Relaxed structures: I4/mcm Mo5Si3(100) on I41/a ZrGeO4(001)

1 cell of Mo5Si3(100) on 2 of ZrGeO4(001), with [001] along [100]; the film is strained by +1.1% and −0.5% in the plane and +0.0% along its normal. The learned potential PET-MAD placed the film on the substrate, for up to three pairs of terminations. DFT then relaxed up to 6 Å on each side of the interface, with the rest of the substrate held and the rest of the film rigid, and the same atoms of each slab alone.

The interface (14 Ge, 30 Mo, 56 O, 18 Si and 14 Zr atoms), relaxed in r2SCAN+rVV10:
132
Lattice="4.8685 0 0 0 9.7371 0 0 0 46.08" pbc="T T F"
O 1.043 1.234 6.788
O 3.822 3.633 6.788
O 1.043 6.102 6.788
O 3.822 8.502 6.788
Ge 0 4.867 7.522
Ge 0 9.735 7.522
Zr 2.433 2.433 7.749
Zr 2.433 7.302 7.749
O 3.622 0.885 8.459
O 1.246 3.982 8.459
O 3.622 5.753 8.459
O 1.246 8.851 8.459
O 1.318 1.591 9.489
O 3.55 3.276 9.489
O 1.318 6.46 9.489
O 3.55 8.145 9.489
Ge 0 2.434 10.314
Zr 2.434 4.867 10.304
Ge 0 7.303 10.314
Zr 2.434 9.736 10.304
O 4.026 1.128 11.165
O 0.843 3.741 11.164
O 4.026 5.996 11.165
O 0.843 8.61 11.164
O 1.594 1.137 12.087
O 3.275 3.732 12.087
O 1.594 6.006 12.087
O 3.275 8.6 12.087
Zr 0 0 12.955
Ge 2.434 2.434 12.955
Zr 0 4.869 12.955
Ge 2.434 7.303 12.955
O 3.732 1.594 13.822
O 1.137 3.275 13.822
O 3.732 6.463 13.822
O 1.137 8.143 13.822
O 1.137 0.84 14.725
O 3.732 4.028 14.725
O 1.137 5.709 14.725
O 3.732 8.897 14.725
Ge 2.434 0 15.593
Zr 0 2.434 15.593
Ge 2.434 4.869 15.593
Zr 0 7.303 15.593
O 3.275 1.297 16.461
O 1.594 3.571 16.461
O 3.275 6.166 16.461
O 1.594 8.44 16.461
O 0.84 1.297 17.363
O 4.028 3.571 17.363
O 0.84 6.166 17.363
O 4.028 8.44 17.363
Ge 0 0 18.231
Zr 2.434 2.434 18.231
Ge 0 4.869 18.231
Zr 2.434 7.303 18.231
O 3.571 0.84 19.099
O 1.297 4.028 19.099
O 3.571 5.709 19.099
O 1.297 8.897 19.099
O 1.337 1.634 20.019
O 3.547 3.26 20.046
O 1.264 6.418 19.986
O 3.601 8.184 19.968
Ge 4.86 7.31 20.82
Zr 2.503 0.059 20.889
Ge 0.002 2.424 20.873
Zr 2.337 4.8 20.899
O 4.184 1.03 21.662
O 3.837 6.121 21.681
O 0.706 3.742 21.792
O 1.029 8.431 21.758
O 1.436 5.954 22.603
O 3.439 8.636 22.572
O 1.766 1.048 22.745
O 3.104 3.764 22.836
Ge 2.353 7.368 23.158
Zr 4.602 4.999 23.405
Zr 0.141 9.733 23.496
Ge 2.445 2.33 23.994
O 4.165 1.705 24.201
O 3.497 6.55 24.292
O 1.348 8.18 24.353
O 0.296 4.232 25.171
Mo 0.493 2.252 25.98
Mo 2.708 7.556 26.107
Si 4.035 9.695 26.578
Si 1.604 0.006 26.664
Mo 1.618 4.761 26.812
Mo 3.96 4.845 26.818
Mo 2.825 2.158 27.444
Mo 0.363 7.447 27.451
Si 0.348 3.169 28.344
Si 2.774 6.463 28.359
Mo 0.364 0.676 28.831
Mo 2.816 8.951 28.834
Mo 2.806 4.043 29.383
Mo 0.374 5.583 29.351
Si 2.8 1.572 29.889
Si 0.377 8.065 29.897
Mo 0.368 2.651 30.767
Mo 2.803 7.008 30.778
Si 1.59 4.825 31.506
Si 4.025 4.826 31.505
Mo 1.591 9.694 31.505
Mo 4.025 9.693 31.506
Mo 2.807 2.643 32.243
Mo 0.375 7.008 32.246
Si 0.371 1.612 33.114
Si 2.81 8.038 33.113
Mo 0.371 4.084 33.668
Mo 2.81 5.566 33.672
Mo 2.805 0.698 34.156
Mo 0.377 8.953 34.157
Si 2.806 3.19 34.685
Si 0.376 6.461 34.686
Mo 0.374 2.17 35.589
Mo 2.81 7.484 35.588
Mo 1.592 4.826 36.321
Mo 4.026 4.826 36.322
Si 1.589 9.697 36.285
Si 4.024 9.695 36.282
Mo 2.809 2.152 37.007
Mo 0.376 7.503 37.008
Si 0.378 3.183 38.023
Si 2.812 6.471 38.018
Mo 0.369 0.671 38.389
Mo 2.808 8.982 38.386
Mo 2.81 4.025 38.787
Mo 0.38 5.631 38.788
Si 2.802 1.557 39.464
Si 0.37 8.095 39.467

The strained slab of I4/mcm Mo5Si3(100) alone (30 Mo and 18 Si atoms), relaxed in r2SCAN+rVV10:
48
Lattice="4.8685 0 0 0 9.7371 0 0 0 26.88" pbc="T T F"
Mo 0.136 2.279 6.872
Mo 2.57 7.595 6.872
Si 1.352 0.067 7.034
Si 3.786 0.069 7.034
Mo 1.351 4.936 7.417
Mo 3.785 4.937 7.417
Mo 2.568 2.277 8.01
Mo 0.133 7.596 8.011
Si 0.133 3.344 9.021
Si 2.567 6.53 9.021
Mo 0.134 0.773 9.341
Mo 2.569 9.1 9.342
Mo 2.568 4.127 9.971
Mo 0.134 5.748 9.971
Si 2.569 1.679 10.484
Si 0.134 8.195 10.485
Mo 0.133 2.73 11.383
Mo 2.568 7.144 11.382
Mo 1.352 0.069 12.094
Mo 3.785 0.068 12.095
Si 1.351 4.937 12.095
Si 3.785 4.938 12.094
Mo 2.567 2.755 12.832
Mo 0.135 7.12 12.835
Si 0.132 1.724 13.703
Si 2.57 8.15 13.702
Mo 0.131 4.196 14.257
Mo 2.571 5.678 14.261
Mo 2.566 0.81 14.745
Mo 0.137 9.065 14.746
Si 2.566 3.302 15.274
Si 0.136 6.573 15.275
Mo 0.134 2.282 16.178
Mo 2.57 7.596 16.177
Si 1.349 0.072 16.874
Si 3.785 0.07 16.871
Mo 1.352 4.938 16.91
Mo 3.786 4.938 16.911
Mo 2.57 2.264 17.596
Mo 0.136 7.615 17.597
Si 0.138 3.295 18.611
Si 2.573 6.583 18.607
Mo 0.129 0.783 18.978
Mo 2.568 9.094 18.975
Mo 2.57 4.137 19.376
Mo 0.14 5.743 19.377
Si 2.563 1.669 20.053
Si 0.13 8.207 20.056

The interface (14 Ge, 30 Mo, 56 O, 18 Si and 14 Zr atoms), relaxed in r2SCAN+rVV10:
132
Lattice="4.8685 0 0 0 9.7371 0 0 0 48" pbc="T T F"
O 1.043 1.234 7.08
O 3.822 3.633 7.08
O 1.043 6.102 7.08
O 3.822 8.502 7.08
Ge 0 4.867 7.814
Ge 0 9.735 7.814
Zr 2.433 2.433 8.041
Zr 2.433 7.302 8.041
O 3.622 0.885 8.752
O 1.246 3.982 8.752
O 3.622 5.753 8.752
O 1.246 8.851 8.752
O 1.318 1.591 9.782
O 3.55 3.276 9.782
O 1.318 6.46 9.782
O 3.55 8.145 9.782
Ge 0 2.434 10.606
Zr 2.434 4.867 10.597
Ge 0 7.303 10.606
Zr 2.434 9.736 10.597
O 4.026 1.128 11.457
O 0.843 3.741 11.457
O 4.026 5.996 11.457
O 0.843 8.61 11.457
O 1.594 1.137 12.379
O 3.275 3.732 12.379
O 1.594 6.006 12.379
O 3.275 8.6 12.379
Zr 0 0 13.247
Ge 2.434 2.434 13.247
Zr 0 4.869 13.247
Ge 2.434 7.303 13.247
O 3.732 1.594 14.115
O 1.137 3.275 14.115
O 3.732 6.463 14.115
O 1.137 8.143 14.115
O 1.137 0.84 15.017
O 3.732 4.028 15.017
O 1.137 5.709 15.017
O 3.732 8.897 15.017
Ge 2.434 0 15.885
Zr 0 2.434 15.885
Ge 2.434 4.869 15.885
Zr 0 7.303 15.885
O 3.275 1.297 16.753
O 1.594 3.571 16.753
O 3.275 6.166 16.753
O 1.594 8.44 16.753
O 0.84 1.297 17.656
O 4.028 3.571 17.656
O 0.84 6.166 17.656
O 4.028 8.44 17.656
Ge 0 0 18.523
Zr 2.434 2.434 18.523
Ge 0 4.869 18.523
Zr 2.434 7.303 18.523
O 3.571 0.84 19.391
O 1.297 4.028 19.391
O 3.571 5.709 19.391
O 1.297 8.897 19.391
O 1.297 1.584 20.314
O 3.565 3.277 20.303
O 1.304 6.46 20.302
O 3.572 8.153 20.314
Zr 2.435 0 21.182
Ge 4.856 2.422 21.163
Zr 2.435 4.869 21.165
Ge 0.013 7.315 21.163
O 3.996 1.137 22.014
O 0.842 3.731 21.993
O 4.028 6.006 21.993
O 0.874 8.6 22.015
O 1.533 1.189 23.023
O 3.295 3.71 22.989
O 1.576 6.026 22.99
O 3.338 8.547 23.023
Zr 0.001 4.868 23.734
Zr 0.001 -0.001 23.779
Ge 2.35 2.503 23.904
Ge 2.521 7.232 23.903
O 3.622 1.515 24.66
O 1.161 3.511 24.701
O 3.71 6.224 24.701
O 1.25 8.222 24.66
Mo 3.614 0.729 26.587
Mo 1.264 9.006 26.587
Si 1.215 1.683 27.416
Si 3.663 8.053 27.416
Mo 3.655 2.549 28.356
Mo 1.224 7.186 28.355
Si 0.005 4.867 28.797
Si 2.44 4.867 28.821
Mo 0.005 -0.001 29.112
Mo 2.44 9.736 29.123
Mo 1.212 2.728 29.726
Mo 3.667 7.006 29.726
Si 3.653 1.648 30.686
Si 1.227 8.086 30.685
Mo 3.662 4.155 31.129
Mo 1.218 5.579 31.129
Mo 1.22 0.78 31.678
Mo 3.66 8.954 31.678
Si 1.227 3.247 32.211
Si 3.654 6.487 32.21
Mo 3.656 2.179 33.089
Mo 1.223 7.556 33.087
Si 0.006 -0.001 33.827
Mo 0.006 4.866 33.828
Mo 2.441 4.867 33.827
Si 2.44 9.736 33.828
Mo 1.224 2.181 34.567
Mo 3.656 7.553 34.565
Si 3.659 3.211 35.434
Si 1.221 6.522 35.435
Mo 3.66 0.76 35.967
Mo 1.223 8.975 35.967
Mo 1.226 4.181 36.521
Mo 3.655 5.554 36.518
Si 1.226 1.654 36.968
Si 3.657 8.084 36.967
Mo 3.658 2.707 37.925
Mo 1.221 7.036 37.924
Mo 0.007 0.001 38.58
Mo 2.441 0.002 38.58
Si 0.004 4.869 38.827
Si 2.438 4.87 38.83
Mo 1.227 2.617 39.285
Mo 3.66 7.124 39.284
Si 3.663 1.733 40.303
Si 1.228 8.008 40.3
Mo 1.223 0.687 40.931
Mo 3.657 9.052 40.932

The strained slab of I4/mcm Mo5Si3(100) alone (30 Mo and 18 Si atoms), relaxed in r2SCAN+rVV10:
48
Lattice="4.8685 0 0 0 9.7371 0 0 0 28" pbc="T T F"
Mo 3.659 0.745 6.925
Mo 1.225 8.976 6.925
Si 1.226 1.753 7.472
Si 3.66 7.968 7.472
Mo 3.66 2.61 8.563
Mo 1.226 7.112 8.562
Si 0.009 4.861 8.989
Si 2.443 4.861 8.989
Mo 0.009 9.729 9.225
Mo 2.443 9.729 9.225
Mo 1.226 2.69 9.908
Mo 3.66 7.031 9.907
Si 1.226 8.104 10.85
Si 3.66 1.616 10.851
Mo 3.66 4.141 11.31
Mo 1.226 5.58 11.311
Mo 1.226 0.772 11.854
Mo 3.66 8.948 11.855
Si 1.226 3.24 12.391
Si 3.661 6.48 12.39
Mo 3.659 2.172 13.263
Mo 1.226 7.549 13.261
Mo 0.008 4.859 14.002
Mo 2.443 4.86 14
Si 0.009 9.729 14.001
Si 2.442 9.729 14.002
Mo 1.227 2.174 14.741
Mo 3.659 7.547 14.739
Si 3.662 3.204 15.608
Si 1.224 6.515 15.609
Mo 3.663 0.753 16.141
Mo 1.226 8.969 16.14
Mo 1.229 4.174 16.695
Mo 3.658 5.547 16.692
Si 1.229 1.647 17.141
Si 3.66 8.077 17.14
Mo 3.661 2.7 18.099
Mo 1.224 7.029 18.098
Mo 0.01 9.732 18.753
Mo 2.444 9.732 18.754
Si 0.007 4.862 19
Si 2.441 4.863 19.004
Mo 1.23 2.61 19.459
Mo 3.663 7.117 19.457
Si 3.665 1.726 20.476
Si 1.231 8.001 20.474
Mo 1.226 0.681 21.105
Mo 3.66 9.045 21.105

The interface (14 Ge, 30 Mo, 56 O, 18 Si and 14 Zr atoms), relaxed in r2SCAN+rVV10:
132
Lattice="4.8685 0 0 0 9.7371 0 0 0 46.08" pbc="T T F"
O 1.043 1.234 6.928
O 3.822 3.633 6.928
O 1.043 6.102 6.928
O 3.822 8.502 6.928
Ge 0 4.867 7.662
Ge 0 9.735 7.662
Zr 2.433 2.433 7.89
Zr 2.433 7.302 7.89
O 3.622 0.885 8.6
O 1.246 3.982 8.6
O 3.622 5.753 8.6
O 1.246 8.851 8.6
O 1.318 1.591 9.63
O 3.55 3.276 9.63
O 1.318 6.46 9.63
O 3.55 8.145 9.63
Zr 2.434 4.867 10.445
Zr 2.434 9.736 10.445
Ge 0 2.434 10.454
Ge 0 7.303 10.454
O 4.026 1.128 11.305
O 0.843 3.741 11.305
O 4.026 5.996 11.305
O 0.843 8.61 11.305
O 1.594 1.137 12.227
O 3.275 3.732 12.227
O 1.594 6.006 12.227
O 3.275 8.6 12.227
Zr 0 0 13.095
Ge 2.434 2.434 13.095
Zr 0 4.869 13.095
Ge 2.434 7.303 13.095
O 3.732 1.594 13.963
O 1.137 3.275 13.963
O 3.732 6.463 13.963
O 1.137 8.143 13.963
O 1.137 0.84 14.866
O 3.732 4.028 14.866
O 1.137 5.709 14.866
O 3.732 8.897 14.866
Ge 2.434 0 15.733
Zr 0 2.434 15.733
Ge 2.434 4.869 15.733
Zr 0 7.303 15.733
O 3.275 1.297 16.601
O 1.594 3.571 16.601
O 3.275 6.166 16.601
O 1.594 8.44 16.601
O 0.84 1.297 17.504
O 4.028 3.571 17.504
O 0.84 6.166 17.504
O 4.028 8.44 17.504
Ge 0 0 18.372
Zr 2.434 2.434 18.372
Ge 0 4.869 18.372
Zr 2.434 7.303 18.372
O 3.571 0.84 19.239
O 1.297 4.028 19.239
O 3.571 5.709 19.239
O 1.297 8.897 19.239
O 1.302 6.467 20.142
O 3.567 8.139 20.142
O 1.293 1.581 20.154
O 3.576 3.288 20.153
Ge 0 2.435 21.004
Zr 2.453 4.893 21.018
Ge 0 7.303 21.009
Zr 2.416 9.713 21.017
O 4.059 5.982 21.849
O 0.81 8.624 21.849
O 3.97 1.182 21.88
O 0.901 3.687 21.881
O 1.557 1.093 22.826
O 3.311 3.777 22.828
O 1.581 6.072 22.801
O 3.288 8.534 22.801
Ge 2.435 2.434 23.556
Zr 0.078 4.899 23.62
Zr 4.791 9.707 23.62
Ge 2.434 7.303 23.806
O 3.695 1.618 24.483
O 1.175 3.251 24.483
O 3.672 6.255 24.532
O 1.198 8.352 24.532
Si 1.174 5.841 26.148
Si 3.696 8.766 26.148
Mo 3.669 1.579 26.617
Mo 1.201 3.291 26.616
Mo 3.646 6.448 27.082
Mo 1.224 8.159 27.082
Si 1.239 0.879 27.483
Si 3.631 3.99 27.483
Mo 1.211 5.08 28.493
Mo 3.659 9.527 28.493
Mo 0.001 2.435 29.183
Mo 2.435 2.435 29.191
Si 0.001 7.304 29.157
Si 2.435 7.304 29.155
Mo 3.65 5.117 29.899
Mo 1.22 9.49 29.899
Si 3.656 0.803 30.81
Si 1.215 4.066 30.811
Mo 1.216 6.562 31.323
Mo 3.655 8.044 31.327
Mo 1.221 1.693 31.812
Mo 3.65 3.176 31.811
Si 3.65 5.648 32.368
Si 1.22 8.957 32.367
Mo 3.653 0.254 33.235
Mo 1.217 4.614 33.237
Si 0 2.434 33.976
Si 2.435 2.435 33.975
Mo 0.002 7.303 33.975
Mo 2.435 7.302 33.976
Mo 1.218 0.246 34.679
Mo 3.653 4.624 34.681
Si 1.22 5.669 35.609
Si 3.653 8.938 35.61
Mo 3.652 1.673 36.101
Mo 1.22 3.199 36.102
Mo 3.659 6.618 36.692
Mo 1.221 7.988 36.693
Si 1.216 0.805 37.064
Si 3.653 4.065 37.065
Mo 1.223 5.122 38.092
Mo 3.652 9.48 38.092
Mo 0.003 2.431 38.624
Mo 2.435 2.438 38.622
Si 0.006 7.307 38.974
Si 2.438 7.295 38.972
Mo 3.67 5.042 39.246
Mo 1.236 9.563 39.245

The strained slab of I4/mcm Mo5Si3(100) alone (30 Mo and 18 Si atoms), relaxed in r2SCAN+rVV10:
48
Lattice="4.8685 0 0 0 9.7371 0 0 0 26.88" pbc="T T F"
Si 1.223 5.77 6.804
Si 3.652 8.838 6.804
Mo 3.657 1.552 7.491
Mo 1.221 3.319 7.491
Mo 3.657 6.541 7.9
Mo 1.221 8.067 7.9
Si 1.222 0.84 8.295
Si 3.655 4.031 8.295
Mo 1.222 5.111 9.263
Mo 3.657 9.496 9.263
Mo 0.005 2.436 9.996
Mo 2.439 2.435 9.996
Si 0.005 7.304 9.992
Si 2.439 7.304 9.992
Mo 3.655 5.119 10.711
Mo 1.223 9.489 10.711
Si 3.658 0.795 11.6
Si 1.221 4.074 11.6
Mo 1.22 6.562 12.136
Mo 3.659 8.044 12.14
Mo 1.225 1.693 12.626
Mo 3.654 3.176 12.624
Si 3.654 5.649 13.181
Si 1.224 8.957 13.18
Mo 3.657 0.255 14.049
Mo 1.221 4.615 14.051
Si 0.004 2.434 14.79
Si 2.439 2.435 14.788
Mo 0.006 7.303 14.788
Mo 2.439 7.303 14.79
Mo 1.222 0.246 15.493
Mo 3.657 4.624 15.495
Si 1.224 5.669 16.423
Si 3.657 8.938 16.424
Mo 3.656 1.673 16.914
Mo 1.224 3.2 16.915
Mo 3.663 6.618 17.505
Mo 1.225 7.988 17.507
Si 1.22 0.805 17.877
Si 3.657 4.066 17.878
Mo 1.227 5.122 18.905
Mo 3.656 9.481 18.905
Mo 0.007 2.431 19.437
Mo 2.439 2.439 19.435
Si 0.01 7.307 19.788
Si 2.442 7.296 19.786
Mo 3.674 5.042 20.059
Mo 1.24 9.563 20.058
